Relaxed point defects in HfSi (Pnma)

Each is one defect in a periodic cell, named by the atoms that it adds and removes. Nearby atoms may have rearranged, and its site needn't be the most stable one. Unless it was free, the lattice is the bulk crystal's, which may come from another functional.

Ba in place of one Hf atom (BaHf23Si24), relaxed in r2SCAN:
48
Lattice="6.8684 -3.7717 -5.2262 13.7368 -7.5434 0 -6.8684 -7.5434 0" pbc="T T T"
Hf 8.059 -14.147 -4.591
Hf 14.951 -14.117 -4.559
Ba 1.157 -10.37 -4.613
Hf 8.069 -10.367 -4.562
Hf 14.963 -10.375 -4.562
Si 10.009 -16.006 -4.507
Si 3.221 -12.313 -4.5
Si 9.991 -12.26 -4.515
Si 16.891 -12.257 -4.494
Si 10.007 -8.507 -4.495
Si 3.217 -8.431 -4.514
Hf 8.09 -6.618 -4.543
Si 6.567 -12.252 -3.374
Si 13.445 -8.516 -3.373
Hf 11.5 -14.09 -3.277
Si 13.455 -12.236 -3.329
Hf 4.676 -10.366 -3.264
Hf 11.504 -10.382 -3.261
Si 6.582 -8.489 -3.318
Si -0.362 -8.403 -3.288
Hf 11.518 -6.645 -3.286
Si 6.513 -4.781 -3.267
Hf 4.634 -6.609 -3.237
Hf 4.599 -2.819 -3.249
Si 7.111 -14.148 -2.063
Hf 9.137 -16.034 -1.985
Hf 9.127 -12.241 -1.992
Hf 2.22 -12.293 -1.938
Si 7.168 -10.381 -1.881
Si 14.057 -10.356 -1.872
Hf 2.211 -8.465 -1.947
Hf 9.103 -8.495 -1.947
Si 0.289 -6.572 -1.875
Si 7.152 -6.631 -1.86
Hf 2.237 -4.711 -1.95
Si 0.244 -10.389 -1.813
Si 3.706 -10.366 -0.755
Si -3.051 -6.579 -0.759
Hf 5.614 -12.23 -0.689
Si 10.611 -10.363 -0.722
Hf 12.501 -8.512 -0.676
Si 3.711 -6.617 -0.715
Si 10.605 -6.604 -0.719
Hf -1.16 -4.678 -0.651
Si 3.744 -2.847 -0.713
Hf -1.194 -8.481 -0.649
Hf 5.651 -8.5 -0.647
Hf 5.634 -4.752 -0.631
